Relaxed structures: Fm-3m SrF2(111) on P-3m1 SnS2(0001)

7 cells of SrF2(111) on 9 of SnS2(0001), with [12-3] along [11-20]; the film is strained by +1.8% and +1.8% in the plane and −1.5% along its normal. The learned potential PET-MAD placed the film on the substrate, for up to three pairs of terminations. DFT then relaxed up to 6 Å on each side of the interface, with the rest of the substrate held and the rest of the film rigid, and the same atoms of each slab alone.

The interface (84 F, 72 S, 36 Sn and 42 Sr atoms), relaxed in r2SCAN+rVV10:
234
Lattice="10.9918 0 0 -5.4959 9.5192 0 0 0 56" pbc="T T F"
S 1.834 1.06 7.319
S 5.498 1.06 7.319
S 9.162 1.06 7.319
S 0.002 4.234 7.319
S 3.666 4.234 7.319
S 7.33 4.234 7.319
S -1.83 7.407 7.319
S 1.834 7.407 7.319
S 5.498 7.407 7.319
Sn 0.002 0.003 8.783
Sn 3.666 0.003 8.783
Sn 7.33 0.003 8.783
Sn -1.83 3.176 8.783
Sn 1.834 3.176 8.783
Sn 5.498 3.176 8.783
Sn -3.662 6.349 8.783
Sn 0.002 6.349 8.783
Sn 3.666 6.349 8.783
S 0 2.118 10.247
S 3.664 2.118 10.247
S 7.328 2.118 10.247
S -1.832 5.292 10.247
S 1.832 5.292 10.247
S 5.496 5.292 10.247
S -3.664 8.465 10.247
S 0 8.465 10.247
S 3.664 8.465 10.247
S 1.832 1.058 13.244
S 5.496 1.058 13.244
S 9.16 1.058 13.244
S 0 4.231 13.244
S 3.664 4.231 13.244
S 7.328 4.231 13.244
S -1.832 7.404 13.244
S 1.832 7.404 13.244
S 5.496 7.404 13.244
Sn 0 0 14.707
Sn 3.664 0 14.707
Sn 7.328 0 14.707
Sn -1.832 3.173 14.707
Sn 1.832 3.173 14.707
Sn 5.496 3.173 14.707
Sn -3.664 6.346 14.707
Sn 0 6.346 14.707
Sn 3.664 6.346 14.707
S 0 2.115 16.171
S 3.664 2.115 16.171
S 7.328 2.115 16.171
S -1.832 5.288 16.171
S 1.832 5.288 16.171
S 5.496 5.288 16.171
S -3.664 8.461 16.171
S 0 8.461 16.171
S 3.664 8.461 16.171
S 1.832 1.058 19.172
S 5.496 1.058 19.172
S 9.16 1.058 19.172
S 0 4.231 19.172
S 3.664 4.231 19.172
S 7.328 4.231 19.172
S -1.832 7.404 19.172
S 1.832 7.404 19.172
S 5.496 7.404 19.172
Sn 0 0 20.636
Sn 3.664 0 20.636
Sn 7.328 0 20.636
Sn -1.832 3.173 20.636
Sn 1.832 3.173 20.636
Sn 5.496 3.173 20.636
Sn -3.664 6.346 20.636
Sn 0 6.346 20.636
Sn 3.664 6.346 20.636
S 0 2.115 22.099
S 3.664 2.115 22.099
S 7.328 2.115 22.099
S -1.832 5.288 22.099
S 1.832 5.288 22.099
S 5.496 5.288 22.099
S -3.664 8.461 22.099
S 0 8.461 22.099
S 3.664 8.461 22.099
S 9.166 1.046 25.119
S 1.825 1.069 25.116
S 5.505 1.078 25.125
S -0.024 4.206 25.09
S 3.675 4.216 25.138
S 7.311 4.222 25.139
S -1.841 7.427 25.081
S 1.861 7.389 25.079
S 5.51 7.403 25.122
Sn -0.002 6.345 26.508
Sn 3.673 0.006 26.567
Sn 1.817 3.171 26.578
Sn 5.498 3.17 26.638
Sn 9.152 3.172 26.586
Sn 3.665 6.336 26.581
Sn -3.656 6.358 26.577
Sn -5.492 9.517 26.587
Sn 1.842 9.503 26.56
S -1.836 5.333 28.015
S 1.787 5.269 28.012
S 0.036 8.441 27.999
S 3.669 8.428 28.044
S -3.638 8.486 28.046
S -0.024 2.12 28.054
S 3.661 2.105 28.06
S 7.345 2.099 28.06
S 5.492 5.299 28.062
F 1.736 1.761 30.739
F 5.65 3.124 30.734
F 8.791 0.42 30.75
F -1.389 4.448 30.813
F 2.544 5.872 30.818
F 6.437 7.186 30.751
F -0.659 8.564 30.849
Sr 4.078 1.318 31.521
Sr 8.009 2.662 31.518
Sr 0.956 4.024 31.529
Sr 4.88 5.39 31.519
Sr -2.203 6.74 31.535
Sr 1.734 8.119 31.536
Sr -5.335 9.47 31.515
F 6.442 0.866 32.321
F -0.612 2.201 32.323
F 3.304 3.572 32.321
F 7.225 4.929 32.321
F 0.165 6.291 32.319
F 4.095 7.676 32.323
F -3.004 9.015 32.323
F 4.084 1.31 33.971
F 8.013 2.668 33.971
F 0.948 4.027 33.972
F 4.873 5.39 33.972
F -2.196 6.747 33.973
F 1.731 8.111 33.974
F -5.335 9.469 33.972
Sr 6.44 0.857 34.783
Sr -0.624 2.213 34.781
Sr 3.302 3.577 34.783
Sr 7.227 4.933 34.784
Sr 0.161 6.295 34.781
Sr 4.09 7.657 34.782
Sr -2.982 9.017 34.781
F 8.797 0.402 35.576
F 1.731 1.762 35.576
F 5.657 3.122 35.576
F -1.409 4.482 35.576
F 2.516 5.842 35.576
F 6.442 7.202 35.576
F -0.624 8.562 35.576
F 6.443 0.857 37.256
F -0.623 2.217 37.256
F 3.302 3.577 37.256
F 7.228 4.937 37.256
F 0.162 6.296 37.256
F 4.088 7.656 37.256
F -2.979 9.016 37.256
Sr 8.798 0.404 38.058
Sr 1.732 1.763 38.058
Sr 5.658 3.123 38.058
Sr -1.408 4.483 38.058
Sr 2.517 5.843 38.058
Sr 6.443 7.203 38.058
Sr -0.623 8.563 38.058
F 4.087 1.309 38.861
F 8.012 2.669 38.861
F 0.946 4.029 38.861
F 4.872 5.389 38.861
F -2.195 6.749 38.861
F 1.731 8.108 38.861
F -5.335 9.468 38.861
F 8.798 0.404 40.54
F 1.732 1.764 40.54
F 5.658 3.123 40.54
F -1.408 4.483 40.54
F 2.517 5.843 40.54
F 6.443 7.203 40.54
F -0.623 8.563 40.54
Sr 4.088 1.31 41.343
Sr 8.013 2.67 41.343
Sr 0.947 4.03 41.343
Sr 4.873 5.39 41.343
Sr -2.193 6.75 41.343
Sr 1.732 8.11 41.343
Sr -5.334 9.47 41.343
F 6.442 0.856 42.145
F -0.624 2.216 42.145
F 3.301 3.575 42.145
F 7.227 4.935 42.145
F 0.161 6.295 42.145
F 4.087 7.655 42.145
F -2.98 9.015 42.145
F 4.088 1.31 43.825
F 8.013 2.67 43.825
F 0.947 4.03 43.825
F 4.873 5.39 43.825
F -2.193 6.75 43.825
F 1.732 8.11 43.825
F -5.334 9.47 43.825
Sr 6.439 0.857 44.63
Sr -0.628 2.217 44.63
Sr 3.298 3.576 44.63
Sr 7.224 4.936 44.63
Sr 0.158 6.296 44.63
Sr 4.083 7.656 44.63
Sr -2.983 9.016 44.63
F 8.798 0.403 45.44
F 1.731 1.763 45.44
F 5.657 3.123 45.44
F -1.409 4.483 45.44
F 2.516 5.843 45.44
F 6.442 7.203 45.44
F -0.624 8.563 45.44
F 6.445 0.855 47.092
F -0.622 2.215 47.092
F 3.304 3.574 47.092
F 7.23 4.934 47.092
F 0.164 6.294 47.092
F 4.089 7.654 47.092
F -2.977 9.014 47.092
Sr 8.797 0.4 47.897
Sr 1.731 1.759 47.897
Sr 5.657 3.119 47.897
Sr -1.41 4.479 47.897
Sr 2.516 5.839 47.897
Sr 6.442 7.199 47.897
Sr -0.624 8.559 47.897
F 4.088 1.308 48.674
F 8.014 2.668 48.674
F 0.948 4.027 48.674
F 4.873 5.387 48.674
F -2.193 6.747 48.674
F 1.733 8.107 48.674
F -5.333 9.467 48.674

The strained slab of Fm-3m SrF2(111) alone (84 F and 42 Sr atoms), relaxed in r2SCAN+rVV10:
126
Lattice="10.9918 0 0 -5.4959 9.5192 0 0 0 32" pbc="T T F"
F 8.799 0.403 7.026
F 1.733 1.763 7.027
F 5.658 3.123 7.029
F -1.407 4.481 7.03
F 2.519 5.842 7.029
F 6.443 7.201 7.026
F -0.623 8.563 7.03
Sr 4.083 1.312 7.805
Sr 8.01 2.667 7.805
Sr 0.945 4.031 7.805
Sr 4.872 5.39 7.805
Sr -2.197 6.748 7.804
Sr 1.73 8.11 7.805
Sr -5.337 9.47 7.806
F 6.441 0.855 8.612
F -0.625 2.216 8.612
F 3.301 3.577 8.613
F 7.227 4.934 8.611
F 0.16 6.295 8.612
F 4.085 7.656 8.611
F -2.981 9.014 8.612
F 4.085 1.31 10.261
F 8.012 2.669 10.261
F 0.945 4.029 10.262
F 4.871 5.388 10.262
F -2.194 6.748 10.262
F 1.731 8.109 10.263
F -5.336 9.47 10.262
Sr 6.439 0.856 11.071
Sr -0.627 2.215 11.072
Sr 3.299 3.576 11.072
Sr 7.225 4.936 11.071
Sr 0.159 6.295 11.072
Sr 4.085 7.656 11.072
Sr -2.982 9.016 11.072
F 8.795 0.403 11.877
F 1.729 1.763 11.877
F 5.655 3.123 11.877
F -1.411 4.482 11.877
F 2.514 5.842 11.877
F 6.44 7.202 11.877
F -0.626 8.562 11.877
F 6.441 0.857 13.556
F -0.625 2.217 13.556
F 3.3 3.577 13.556
F 7.226 4.937 13.556
F 0.16 6.297 13.556
F 4.086 7.657 13.556
F -2.981 9.017 13.556
Sr 8.796 0.404 14.359
Sr 1.73 1.764 14.359
Sr 5.656 3.124 14.359
Sr -1.41 4.484 14.359
Sr 2.515 5.843 14.359
Sr 6.441 7.203 14.359
Sr -0.625 8.563 14.359
F 4.085 1.309 15.161
F 8.01 2.669 15.161
F 0.944 4.029 15.161
F 4.87 5.389 15.161
F -2.196 6.749 15.161
F 1.729 8.109 15.161
F -5.337 9.469 15.161
F 8.796 0.404 16.841
F 1.73 1.764 16.841
F 5.656 3.124 16.841
F -1.41 4.484 16.841
F 2.515 5.843 16.841
F 6.441 7.203 16.841
F -0.625 8.563 16.841
Sr 4.086 1.31 17.643
Sr 8.011 2.67 17.643
Sr 0.945 4.03 17.643
Sr 4.871 5.39 17.643
Sr -2.196 6.75 17.643
Sr 1.73 8.11 17.643
Sr -5.336 9.47 17.643
F 6.44 0.856 18.446
F -0.626 2.216 18.446
F 3.299 3.576 18.446
F 7.225 4.936 18.446
F 0.159 6.296 18.446
F 4.085 7.655 18.446
F -2.982 9.015 18.446
F 4.086 1.31 20.126
F 8.011 2.67 20.126
F 0.945 4.03 20.126
F 4.871 5.39 20.126
F -2.195 6.75 20.126
F 1.73 8.11 20.126
F -5.336 9.47 20.126
Sr 6.437 0.857 20.931
Sr -0.63 2.217 20.931
Sr 3.296 3.577 20.931
Sr 7.222 4.937 20.931
Sr 0.156 6.297 20.931
Sr 4.081 7.657 20.931
Sr -2.985 9.016 20.931
F 8.796 0.404 21.741
F 1.729 1.764 21.741
F 5.655 3.123 21.741
F -1.411 4.483 21.741
F 2.514 5.843 21.741
F 6.44 7.203 21.741
F -0.626 8.563 21.741
F 6.443 0.855 23.393
F -0.624 2.215 23.393
F 3.302 3.575 23.393
F 7.228 4.935 23.393
F 0.162 6.295 23.393
F 4.087 7.654 23.393
F -2.979 9.014 23.393
Sr 8.795 0.4 24.197
Sr 1.729 1.76 24.197
Sr 5.655 3.119 24.197
Sr -1.412 4.479 24.197
Sr 2.514 5.839 24.197
Sr 6.44 7.199 24.197
Sr -0.626 8.559 24.197
F 4.086 1.308 24.974
F 8.012 2.668 24.974
F 0.946 4.028 24.974
F 4.871 5.388 24.974
F -2.195 6.748 24.974
F 1.731 8.107 24.974
F -5.335 9.467 24.974
